Relaxed structures from a DFT study of Mn on Si's site in SiGe (F-43m)

They can include metastable forms and reference structures, such as a clean host or a free molecule. Learned potentials proposed many of the starting structures, and made any amorphous part.

A periodic cell (Ge128MnSi127, net moment 3 μB), relaxed in DD-r2SCAN (7.7% exact exchange):
256
Lattice="-11.0769 11.0769 11.0769 11.0769 -11.0769 11.0769 11.0769 11.0769 -11.0769" pbc="T T T"
Ge 11.071 11.078 -8.31
Si 12.456 9.692 -6.928
Si 9.686 12.465 -6.928
Ge 8.293 11.078 -5.553
Ge 13.843 5.551 -5.549
Ge 11.069 8.309 -5.545
Ge 5.539 13.88 -5.519
Si 9.691 4.155 -4.154
Si 15.232 4.175 -4.168
Si 6.917 6.925 -4.164
Si 12.457 6.929 -4.16
Si 9.681 9.692 -4.164
Si 6.917 12.465 -4.159
Si 4.15 15.252 -4.139
Ge 2.766 2.757 -2.758
Ge 8.309 2.769 -2.768
Ge 13.844 2.803 -2.788
Ge 5.537 5.537 -2.773
Ge 11.072 5.548 -2.773
Ge 8.3 8.309 -2.776
Ge 5.535 11.078 -2.775
Ge 11.069 11.075 -2.777
Si 4.154 1.378 -1.377
Si 9.697 1.389 -1.379
Si 15.227 1.43 -1.402
Si 20.758 1.383 -1.379
Si 1.383 4.152 -1.385
Si 6.922 4.156 -1.385
Si 12.458 4.168 -1.387
Si 4.152 6.922 -1.388
Si 9.685 6.929 -1.388
Si 1.389 9.692 -1.389
Si 6.917 9.692 -1.389
Si 12.456 9.692 -1.389
Si 4.153 12.463 -1.388
Si 9.685 12.455 -1.388
Si 1.384 15.229 -1.385
Si 1.379 20.769 -1.38
Ge 2.766 -0.002 0.005
Ge 8.312 0.001 0.003
Ge 19.368 0.001 0.01
Ge 13.838 0.106 -0.005
Ge 5.538 2.77 0.001
Ge 11.056 2.803 -0.001
Ge 16.619 2.794 -0.005
Ge 2.769 5.538 -0.001
Ge 13.844 5.55 -0.001
Ge 8.296 5.551 -0.002
Ge 0.005 8.311 -0.002
Ge 5.533 8.31 -0.003
Ge 11.071 8.311 -0.002
Ge 2.773 11.075 -0.003
Ge 8.301 11.074 -0.002
Ge 0.01 13.833 -0.002
Ge 5.537 13.847 -0.001
Ge 2.767 16.615 0.001
Si 4.153 -1.385 1.385
Si 9.7 -1.384 1.385
Mn 15.23 -1.384 1.384
Si 20.76 -1.385 1.385
Si 1.381 1.386 1.385
Si 6.925 1.386 1.384
Si 12.442 1.431 1.383
Si 18.017 1.43 1.387
Si -1.371 4.175 1.382
Si 4.153 4.154 1.385
Si 9.676 4.176 1.387
Si 15.23 4.169 1.385
Si 1.391 6.93 1.384
Si 6.914 6.93 1.386
Si 12.457 6.93 1.385
Si -1.38 9.692 1.385
Si 4.153 9.692 1.385
Si 9.686 9.692 1.385
Si 1.392 12.455 1.386
Si 6.914 12.455 1.384
Si -1.37 15.209 1.387
Si 4.153 15.231 1.385
Si 1.381 17.998 1.384
Ge 5.54 -0.002 2.765
Ge 11.092 0.001 2.76
Ge 16.621 0.106 2.776
Ge -2.751 2.803 2.77
Ge 2.767 2.77 2.769
Ge 8.31 2.771 2.769
Ge 13.84 2.795 2.774
Ge 5.537 5.538 2.77
Ge 0.01 5.551 2.771
Ge 11.07 5.55 2.772
Ge -2.765 8.311 2.772
Ge 2.773 8.31 2.772
Ge 8.301 8.311 2.771
Ge 0.005 11.074 2.771
Ge 5.533 11.075 2.772
Ge 11.071 11.074 2.772
Ge -2.764 13.834 2.772
Ge 2.769 13.847 2.77
Ge 8.296 13.834 2.772
Ge -0.005 16.614 2.769
Si 4.154 -4.147 4.146
Si 6.927 -1.385 4.149
Si 12.493 -1.396 4.122
Si 17.967 -1.373 4.122
Si 4.152 1.378 4.146
Si 9.701 1.383 4.148
Si -1.395 18.002 4.148
Si 15.232 1.43 4.172
Si -4.152 4.168 4.157
Si 1.384 4.156 4.155
Si 6.923 4.152 4.154
Si 12.456 4.171 4.158
Si -1.379 6.929 4.158
Si 4.153 6.922 4.157
Si 9.685 6.929 4.158
Si -4.15 9.692 4.159
Si 1.389 9.692 4.159
Si 6.917 9.692 4.159
Si 12.456 9.693 4.159
Si -1.38 12.455 4.158
Si 4.152 12.463 4.157
Si 9.685 12.456 4.158
Si -4.15 15.213 4.158
Si 1.383 15.232 4.154
Si 6.922 15.229 4.155
Ge 8.309 -5.538 5.537
Ge 5.54 -2.766 5.533
Ge 11.091 -2.77 5.524
Ge 16.605 -2.77 5.523
Ge 2.766 -0.003 5.533
Ge 8.314 -0.001 5.532
Ge 13.855 0.001 5.523
Ge -0.003 2.769 5.538
Ge 5.54 2.757 5.528
Ge 11.079 2.772 5.536
Ge -2.766 5.547 5.543
Ge 2.769 5.537 5.543
Ge 8.306 5.539 5.541
Ge 13.843 5.55 5.544
Ge -5.537 8.311 5.544
Ge 0.006 8.309 5.546
Ge 5.535 8.307 5.544
Ge 11.068 8.31 5.546
Ge -2.763 11.075 5.546
Ge 2.771 11.078 5.544
Ge 8.3 11.076 5.546
Ge -5.537 13.834 5.544
Ge 0 13.846 5.541
Ge 5.537 13.847 5.543
Ge -2.773 16.613 5.536
Si 9.691 -6.924 6.924
Si 12.466 -4.157 6.917
Si 6.926 -4.148 6.917
Si 4.153 -1.385 6.918
Si 9.702 -1.384 6.913
Si 15.23 -1.385 6.915
Si 1.38 1.379 6.917
Si 6.926 1.379 6.917
Si 12.466 1.383 6.913
Si 4.15 4.132 6.909
Si -1.385 4.155 6.924
Si 9.692 4.153 6.923
Si -4.151 6.929 6.929
Si 1.39 6.925 6.934
Si 6.917 6.919 6.929
Si 12.457 6.929 6.929
Si -6.924 9.692 6.928
Si -1.375 9.692 6.934
Si 4.153 9.692 6.932
Si 9.681 9.692 6.934
Si -4.151 12.455 6.929
Si 1.389 12.465 6.929
Si 6.916 12.459 6.934
Si -6.921 15.21 6.937
Ge 8.304 -8.305 8.311
Ge 5.54 -5.527 8.302
Ge 11.077 -5.538 8.305
Ge 2.766 -2.766 8.303
Ge 8.314 -2.767 8.3
Ge 13.848 -2.77 8.302
Ge 5.54 -0.003 8.303
Ge 11.083 -0.001 8.301
Ge -2.771 2.769 8.306
Ge 2.766 2.758 8.302
Ge 8.311 2.76 8.304
Ge 13.846 2.77 8.304
Ge 0.002 5.536 8.311
Ge 5.539 5.505 8.289
Ge 11.074 5.539 8.309
Ge -5.537 5.551 8.319
Ge -8.311 8.311 8.314
Ge -2.763 8.309 8.315
Ge 2.778 8.307 8.324
Ge 8.292 8.307 8.323
Ge -5.537 11.074 8.314
Ge 0.013 11.078 8.322
Ge 5.528 11.078 8.325
Ge 11.069 11.076 8.315
Si 6.926 -6.906 9.688
Si 4.153 -4.147 9.689
Si 9.697 -4.148 9.689
Si 6.927 -1.384 9.688
Si 4.153 1.378 9.689
Si 9.697 1.379 9.689
Si 1.379 4.137 9.688
Si 6.925 4.14 9.69
Si -4.154 4.155 9.692
Si -6.925 6.93 9.7
Si -1.376 6.925 9.698
Si 4.156 6.878 9.675
Si 9.686 6.919 9.698
Si -4.15 9.692 9.697
Si 1.416 9.704 9.725
Si 6.89 9.68 9.725
Ge 11.072 -8.306 11.078
Ge 8.312 -5.527 11.075
Ge 5.54 -2.766 11.075
Ge 2.766 -0.003 11.075
Ge 8.312 -0.003 11.075
Ge -0.007 2.757 11.075
Ge 5.539 2.758 11.076
Ge -2.766 5.537 11.078
Ge 2.764 5.513 11.072
Ge 8.327 5.504 11.076
Ge 5.544 8.201 11.072
Ge -5.537 8.309 11.082
Ge 0.015 8.307 11.086
Ge 11.071 8.307 11.08
Si 6.926 -4.147 12.462
Si 4.153 -1.385 12.462
Si 1.38 1.378 12.462
Si 6.926 1.378 12.461
Si -1.4 4.132 12.459
Si 4.153 4.139 12.462
Si -4.152 6.921 12.462
Si 1.366 6.878 12.463
Si 6.941 6.877 12.459
Ge 5.539 -5.527 13.848
Ge 2.766 -2.766 13.849
Ge 5.54 -0.003 13.849
Ge 2.767 2.758 13.848
Ge -5.538 5.538 13.846
Ge -0.02 5.505 13.847
Ge -8.311 8.309 13.842
Ge -2.765 8.307 13.844
Ge 8.291 8.307 13.837
Ge 5.543 5.513 13.851
Ge 2.761 8.202 13.853
Si 4.153 -4.147 15.234
Si 4.153 1.378 15.234
Si 1.381 4.14 15.234
Si -1.38 6.919 15.226
Si 4.151 6.878 15.248
Ge 2.766 -0.003 16.62
Ge -0.005 2.76 16.62
Ge 2.767 5.505 16.634
Si 1.38 1.379 18.006

A periodic cell (Ge128MnSi127, charge -1, net moment 4 μB), relaxed in DD-r2SCAN (7.7% exact exchange):
256
Lattice="-11.0769 11.0769 11.0769 11.0769 -11.0769 11.0769 11.0769 11.0769 -11.0769" pbc="T T T"
Si 9.693 6.926 -6.927
Si 6.92 9.695 -6.92
Ge 13.841 5.548 -5.542
Ge 5.536 8.31 -5.533
Ge 11.076 8.31 -5.54
Ge 8.31 11.079 -5.54
Ge 5.531 13.845 -5.525
Si 6.925 6.921 -4.156
Si 12.463 6.93 -4.154
Si 9.694 9.693 -4.155
Si 6.929 12.459 -4.154
Si 4.153 9.692 -4.141
Si 4.142 15.22 -4.13
Ge 2.768 2.769 -2.768
Ge 5.54 5.534 -2.771
Ge 11.078 5.533 -2.782
Ge 16.612 5.537 -2.775
Ge 2.764 8.299 -2.766
Ge 8.312 8.305 -2.771
Ge 5.547 11.082 -2.765
Ge 5.537 16.614 -2.763
Ge 2.76 13.837 -2.729
Si 4.152 1.385 -1.382
Si 6.931 4.149 -1.391
Si 1.385 4.154 -1.383
Si 12.462 4.15 -1.394
Si 17.996 4.151 -1.388
Si 4.16 6.918 -1.384
Si 9.697 6.915 -1.391
Si 15.227 6.921 -1.388
Si 1.41 9.69 -1.359
Si 6.928 9.685 -1.384
Si 4.155 12.435 -1.358
Si 1.359 15.232 -1.358
Ge 2.769 0 0.002
Ge 8.312 0.003 -0.004
Ge 13.839 0.006 -0.005
Ge 19.379 0.001 -0.002
Ge -0.001 2.77 0.002
Ge 5.543 2.768 -0.002
Ge 11.082 2.763 -0.005
Ge 16.61 2.767 -0.004
Ge 2.771 5.537 0.001
Ge 8.328 5.518 -0.003
Ge 13.842 5.534 -0.004
Ge -0.005 8.307 0.004
Ge 5.58 8.266 0.002
Ge 11.077 8.303 -0.002
Ge 2.834 11.012 0.033
Ge 8.308 11.075 0.001
Ge 5.538 13.851 0.004
Ge 2.773 16.616 0.005
Ge -0.003 19.386 0.001
Si 4.157 -1.383 1.386
Si 9.705 -1.371 1.384
Si 15.217 -1.371 1.385
Si 20.764 -1.383 1.383
Si 1.384 1.385 1.385
Si 6.927 1.385 1.385
Si 12.461 1.385 1.385
Si 17.994 1.385 1.385
Si 9.705 4.141 1.385
Si 15.217 4.141 1.384
Si 4.157 4.153 1.383
Si 1.384 6.922 1.385
Si 6.952 6.893 1.385
Si 12.461 6.918 1.385
Si 4.204 9.641 1.371
Si 9.693 9.688 1.383
Mn 1.384 12.461 1.384
Si 6.923 12.462 1.385
Si 4.204 15.282 1.398
Si 1.384 18.001 1.385
Ge -0.067 11.013 2.736
Ge 2.832 13.913 2.736
Ge 2.771 -2.768 2.768
Ge 13.842 -2.764 2.773
Ge 19.378 -2.764 2.771
Ge 8.327 -2.748 2.772
Ge -0.001 0 2.767
Ge 5.543 0.001 2.771
Ge 11.082 0.006 2.775
Ge 16.609 0.003 2.773
Ge 2.769 2.77 2.767
Ge 8.312 2.767 2.773
Ge 13.839 2.763 2.775
Ge 19.379 2.768 2.771
Ge -0.003 5.537 2.768
Ge 5.543 5.534 2.771
Ge 11.079 5.534 2.773
Ge 16.594 5.518 2.772
Ge 2.773 8.307 2.764
Ge 8.311 8.302 2.771
Ge 13.844 8.303 2.771
Ge 5.538 11.072 2.764
Ge -0.005 16.617 2.765
Si 4.152 6.921 4.15
Si 1.359 9.692 4.127
Si 6.924 9.694 4.15
Si -1.388 12.436 4.128
Si 4.154 12.488 4.127
Si 1.409 15.233 4.128
Si 15.227 -4.151 4.157
Si 4.16 -4.148 4.154
Si 9.697 -4.145 4.16
Si 1.385 -1.384 4.152
Si 6.931 -1.379 4.16
Si 12.462 -1.381 4.163
Si -1.384 1.385 4.152
Si 4.152 1.385 4.152
Si 9.695 1.386 4.163
Si 15.226 1.384 4.163
Si 17.991 4.149 4.16
Si 1.383 4.154 4.152
Si 6.925 4.151 4.157
Si 12.46 4.15 4.163
Si -1.392 6.918 4.153
Si 9.694 6.921 4.157
Si 15.224 6.915 4.16
Ge 8.312 -5.535 5.54
Ge 5.54 -2.764 5.541
Ge 2.768 0.001 5.537
Ge 0 2.769 5.538
Ge 5.535 2.768 5.537
Ge -2.773 5.534 5.54
Ge 2.769 5.537 5.537
Ge 8.309 5.537 5.544
Ge 0.004 8.3 5.534
Ge 5.537 8.309 5.532
Ge 11.077 8.311 5.537
Ge -2.779 11.082 5.535
Ge 2.76 11.086 5.498
Ge 8.309 11.077 5.537
Ge 0.008 13.838 5.499
Ge 5.546 13.842 5.534
Ge -2.769 16.615 5.532
Ge 11.078 -2.763 5.552
Ge 8.313 0.002 5.552
Ge 13.844 0.002 5.553
Ge 11.078 2.768 5.553
Ge 13.844 5.532 5.552
Si 9.694 -6.923 6.924
Si 6.925 -4.151 6.925
Si 12.463 -4.16 6.923
Si 4.153 -1.382 6.924
Si 9.702 -1.373 6.947
Si 1.384 1.385 6.923
Si 6.916 1.387 6.924
Si 12.461 1.385 6.945
Si -1.385 4.152 6.924
Si 4.151 4.154 6.922
Si 9.691 4.154 6.936
Si -4.157 6.921 6.925
Si 1.381 6.918 6.923
Si 6.92 6.926 6.921
Si 12.458 6.929 6.924
Si -6.926 9.693 6.924
Si -1.385 9.692 6.91
Si 4.142 9.704 6.899
Si 9.692 9.695 6.922
Si -4.161 12.459 6.923
Si 1.384 12.462 6.901
Si 6.928 12.464 6.923
Si -6.924 15.229 6.922
Si -1.375 15.22 6.899
Si 4.153 15.231 6.91
Ge 8.31 -8.309 8.309
Ge 11.076 -5.54 8.309
Ge 2.767 -2.766 8.309
Ge 8.308 -2.768 8.314
Ge -0.001 0.001 8.309
Ge 5.536 0 8.309
Ge 11.085 0.009 8.348
Ge -2.768 2.77 8.309
Ge 2.768 2.769 8.309
Ge 8.299 2.765 8.312
Ge 0.001 5.536 8.309
Ge 5.533 5.541 8.306
Ge 11.081 5.547 8.312
Ge -8.308 8.31 8.309
Ge -2.768 8.31 8.302
Ge 2.767 8.314 8.294
Ge 8.304 8.313 8.306
Ge -5.542 11.079 8.309
Ge 0.001 11.079 8.293
Ge 5.531 11.079 8.295
Ge -2.764 13.845 8.295
Ge 2.767 13.845 8.293
Si 9.692 -9.692 9.694
Si 9.693 -4.156 9.697
Si 1.384 -1.383 9.695
Si 6.92 -1.383 9.697
Si -1.385 1.384 9.694
Si 4.153 1.386 9.694
Si 9.69 1.41 9.719
Si -4.153 4.153 9.697
Si 1.384 4.153 9.694
Si 6.917 4.161 9.693
Si -6.925 6.926 9.697
Si -1.383 6.926 9.689
Si 4.148 6.932 9.686
Si 9.685 6.928 9.693
Si -9.694 9.693 9.694
Si -4.152 9.695 9.689
Si 1.383 9.696 9.683
Si 6.914 9.698 9.686
Si -1.382 12.461 9.683
Si 4.149 12.463 9.683
Ge 8.301 -5.543 11.076
Ge 5.533 -2.774 11.076
Ge 2.769 0 11.079
Ge 8.306 -0.004 11.081
Ge -0.001 2.77 11.079
Ge 5.536 2.772 11.078
Ge 11.01 2.835 11.111
Ge -2.765 5.544 11.076
Ge 2.767 5.544 11.075
Ge 8.265 5.581 11.079
Ge -5.534 8.313 11.076
Ge 0.002 8.313 11.073
Ge 5.517 8.328 11.074
Si 9.64 4.206 12.45
Si 9.687 -6.924 12.463
Si 6.892 -4.183 12.462
Si 4.152 -1.389 12.463
Si 9.64 -1.436 12.474
Si 1.384 1.385 12.462
Si 6.921 1.385 12.462
Si -1.384 4.158 12.463
Si 4.152 4.158 12.46
Si 1.384 6.928 12.462
Si -4.125 6.953 12.462
Si 6.892 6.953 12.462
Ge 8.265 -2.811 13.844
Ge -0.001 0 13.844
Ge 5.536 -0.002 13.845
Ge -2.769 2.772 13.845
Ge 2.769 2.77 13.844
Ge 8.306 2.774 13.842
Ge 0 5.544 13.848
Ge 5.533 5.544 13.847
Ge -5.497 5.581 13.844
Si 1.384 -1.383 15.229
Si 6.917 -1.391 15.23
Si -1.385 1.386 15.229
Si 4.153 1.384 15.229
Si -4.149 4.161 15.23
Si 1.384 4.153 15.228
Si 6.92 4.153 15.227
Ge 5.533 -2.772 16.617
Ge 2.768 0.001 16.614
Ge 0 2.769 16.614
Ge 5.536 2.77 16.614
Ge 2.767 5.536 16.614
Si 1.384 1.385 18
Ge 0 0.001 19.386

A periodic cell (Ge128MnSi127, charge -2, net moment 5 μB), relaxed in DD-r2SCAN (7.7% exact exchange):
256
Lattice="-11.0769 11.0769 11.0769 11.0769 -11.0769 11.0769 11.0769 11.0769 -11.0769" pbc="T T T"
Si 6.927 9.69 -6.925
Si 12.463 9.688 -6.924
Si 6.918 15.228 -6.92
Ge 8.32 11.078 -5.55
Ge 13.837 5.558 -5.518
Ge 5.539 8.307 -5.539
Ge 11.076 8.303 -5.54
Ge 5.536 13.846 -5.533
Si 15.234 4.158 -4.156
Si 6.927 6.919 -4.158
Si 4.157 9.688 -4.151
Si 9.694 9.69 -4.158
Si 6.939 12.457 -4.17
Si 12.466 6.94 -4.137
Si 4.143 15.22 -4.141
Ge 2.768 2.771 -2.768
Ge 5.539 5.537 -2.77
Ge 11.076 5.537 -2.774
Ge 8.308 8.307 -2.77
Ge 5.558 11.086 -2.789
Ge 8.302 13.846 -2.767
Ge 5.533 16.611 -2.764
Ge 2.769 19.38 -2.767
Ge 2.764 13.841 -2.745
Si 4.145 1.384 -1.376
Si 1.386 4.159 -1.383
Si 6.927 4.151 -1.387
Si 12.463 4.153 -1.389
Si 4.157 6.926 -1.388
Si 9.694 6.919 -1.387
Si 1.423 9.684 -1.392
Si 6.92 9.688 -1.388
Si 4.161 12.423 -1.392
Si 9.687 12.46 -1.383
Si 6.91 15.22 -1.374
Si 4.143 17.988 -1.374
Si 1.382 20.764 -1.383
Ge 2.765 -0.003 0.004
Ge 8.308 0.001 -0.001
Ge 13.842 0.004 -0.003
Ge 19.385 -0.002 0.001
Ge 0.003 2.772 0.004
Ge 5.537 2.771 0.001
Ge 11.08 2.765 -0.003
Ge 16.614 2.769 -0.001
Ge 2.768 5.547 0.001
Ge 8.32 5.526 0.001
Ge 13.845 5.538 -0.001
Ge 0.005 8.332 0.005
Ge 5.558 8.288 0.009
Ge 11.075 8.308 0.001
Ge 2.799 11.047 -0.03
Ge 8.299 11.077 0.001
Ge 5.514 13.841 0.005
Ge 2.764 16.591 0.005
Ge 0 19.376 0.001
Si 4.161 9.684 1.346
Si 9.7 -1.376 1.385
Si 15.222 -1.376 1.385
Si 1.384 1.385 1.385
Si 6.923 1.385 1.385
Si 12.461 1.385 1.385
Si 17.999 1.385 1.385
Si 9.7 4.146 1.385
Si 15.222 4.146 1.385
Si -1.384 4.159 1.387
Si 4.152 4.159 1.383
Si 1.384 6.936 1.385
Si 6.939 6.907 1.38
Si 12.461 6.923 1.385
Si -1.393 9.684 1.424
Si 9.687 9.693 1.383
Mn 1.384 12.462 1.385
Si 6.909 12.462 1.385
Si 4.161 15.239 1.424
Si 1.384 17.987 1.385
Si -1.384 20.764 1.383
Ge 8.32 -2.757 2.769
Ge 13.845 -2.769 2.771
Ge 0.003 -0.003 2.766
Ge 5.537 -0.002 2.769
Ge 11.08 0.004 2.773
Ge 16.614 0.001 2.771
Ge -2.769 2.771 2.769
Ge 2.765 2.772 2.766
Ge 8.308 2.769 2.771
Ge 13.842 2.765 2.773
Ge 0 5.547 2.769
Ge 5.536 5.543 2.77
Ge 11.077 5.538 2.771
Ge 16.602 5.526 2.769
Ge 2.764 8.332 2.765
Ge 8.302 8.309 2.769
Ge -0.031 11.047 2.8
Ge 5.514 11.082 2.765
Ge -2.745 13.841 2.765
Ge 8.299 13.846 2.769
Ge 2.799 13.876 2.8
Ge 0.004 16.591 2.765
Ge -2.768 19.38 2.769
Ge 2.768 19.376 2.769
Si -1.377 1.384 4.146
Si 4.145 1.385 4.146
Si 4.143 6.936 4.144
Si 6.91 9.703 4.144
Si -4.142 15.22 4.144
Si -1.375 17.988 4.144
Si 4.157 -4.157 4.158
Si 9.694 -4.15 4.157
Si 6.927 -1.382 4.157
Si 12.463 -1.384 4.159
Si 9.693 1.387 4.159
Si 15.229 1.383 4.159
Si 1.382 4.159 4.153
Si 6.918 4.157 4.152
Si 12.459 4.153 4.159
Si -1.389 6.926 4.158
Si 9.689 6.927 4.152
Si 15.228 6.919 4.157
Si -4.152 9.688 4.158
Si 1.345 9.684 4.162
Si -1.393 12.423 4.162
Si 4.161 12.5 4.162
Si 9.687 12.463 4.153
Si 1.423 15.239 4.162
Ge 8.308 -5.538 5.54
Ge 5.539 -2.768 5.54
Ge 11.076 -2.768 5.544
Ge 2.768 -0.002 5.538
Ge 8.309 0 5.544
Ge 13.845 0 5.547
Ge 0 2.771 5.538
Ge 5.526 2.769 5.526
Ge 11.077 2.769 5.547
Ge -2.771 5.537 5.54
Ge 2.769 5.543 5.537
Ge 8.306 5.539 5.538
Ge 13.846 5.537 5.543
Ge -5.54 8.307 5.54
Ge 5.533 8.312 5.534
Ge 11.077 8.32 5.526
Ge 2.764 11.082 5.514
Ge 8.302 11.077 5.537
Ge -5.534 13.846 5.537
Ge 0.004 13.841 5.514
Ge -2.765 16.611 5.534
Ge 0.008 8.288 5.559
Ge -2.79 11.086 5.559
Ge 5.558 13.837 5.559
Si 9.694 -6.92 6.928
Si 12.466 -4.17 6.907
Si 6.927 -4.149 6.928
Si 4.156 -1.382 6.928
Si 9.702 -1.374 6.936
Si 1.384 1.385 6.923
Si 6.906 1.39 6.907
Si 12.461 1.385 6.936
Si -1.388 4.151 6.928
Si 4.151 4.157 6.919
Si 9.688 4.158 6.926
Si -4.159 6.919 6.928
Si 1.379 6.907 6.94
Si 6.918 6.928 6.919
Si 12.456 6.94 6.907
Si -6.926 9.69 6.928
Si -1.389 9.688 6.921
Si 4.143 9.703 6.911
Si 9.689 9.695 6.919
Si -4.171 12.457 6.94
Si 1.384 12.462 6.91
Si 6.939 12.466 6.94
Si -6.921 15.228 6.919
Si -1.375 15.22 6.911
Ge 8.32 -8.308 8.32
Ge 5.539 -5.538 8.309
Ge 11.077 -5.534 8.31
Ge 2.768 -2.757 8.32
Ge 8.312 -2.765 8.313
Ge 13.837 -2.789 8.288
Ge -0.002 0.001 8.309
Ge 5.543 0 8.31
Ge 11.081 0.005 8.332
Ge 2.77 2.769 8.309
Ge 8.287 2.76 8.288
Ge 0 5.526 8.32
Ge 5.537 5.539 8.307
Ge 11.085 5.558 8.288
Ge -2.771 8.307 8.309
Ge 2.769 8.309 8.303
Ge 8.306 8.309 8.307
Ge -5.551 11.078 8.32
Ge 0 11.077 8.3
Ge 5.536 11.077 8.303
Ge -2.768 13.846 8.303
Ge 2.768 13.846 8.3
Si 9.7 -9.692 9.701
Si 6.927 -6.92 9.695
Si 4.156 -4.15 9.695
Si 9.702 -4.141 9.703
Si 1.384 -1.376 9.701
Si 6.935 -1.374 9.703
Si 4.158 1.387 9.694
Si 9.684 1.424 9.685
Si 1.384 4.146 9.701
Si 6.925 4.158 9.689
Si 12.422 4.162 9.685
Si -1.388 6.919 9.695
Si 4.151 6.927 9.69
Si 9.688 6.92 9.688
Si -4.158 9.69 9.695
Si 1.382 9.693 9.688
Si 6.918 9.695 9.69
Si -1.384 12.46 9.688
Si 4.152 12.463 9.688
Ge 11.046 2.8 11.047
Ge 8.309 -5.534 11.077
Ge 5.543 -2.768 11.077
Ge 2.772 0.004 11.081
Ge 8.332 0.005 11.082
Ge -0.004 2.765 11.081
Ge 5.546 2.769 11.078
Ge -2.774 5.537 11.077
Ge 2.77 5.538 11.078
Ge 8.287 5.558 11.086
Ge -5.541 8.303 11.077
Ge 0 8.308 11.076
Ge 5.526 8.32 11.078
Si 9.684 4.162 12.423
Si 6.906 -4.17 12.467
Si 4.158 -1.384 12.464
Si 1.384 1.385 12.462
Si 6.936 1.385 12.462
Si -1.39 4.153 12.464
Si 4.158 4.153 12.46
Si -4.138 6.94 12.467
Si 1.384 6.923 12.462
Si 6.906 6.94 12.457
Si -6.925 9.688 12.464
Ge 2.77 -2.769 13.846
Ge 8.287 -2.789 13.838
Ge -0.004 0.004 13.843
Ge 5.546 0 13.846
Ge 2.772 2.765 13.843
Ge -0.002 5.538 13.846
Ge 5.543 5.537 13.846
Ge -5.519 5.558 13.838
Si 1.384 -1.376 15.223
Si 4.158 1.383 15.23
Si 1.384 4.146 15.223
Si -4.157 4.158 15.235
Si 4.156 6.919 15.229
Ge 2.77 0.001 16.615
Ge -0.002 2.769 16.615
Ge 2.768 5.526 16.603
Si 1.384 1.385 18
Ge 0 -0.002 19.385
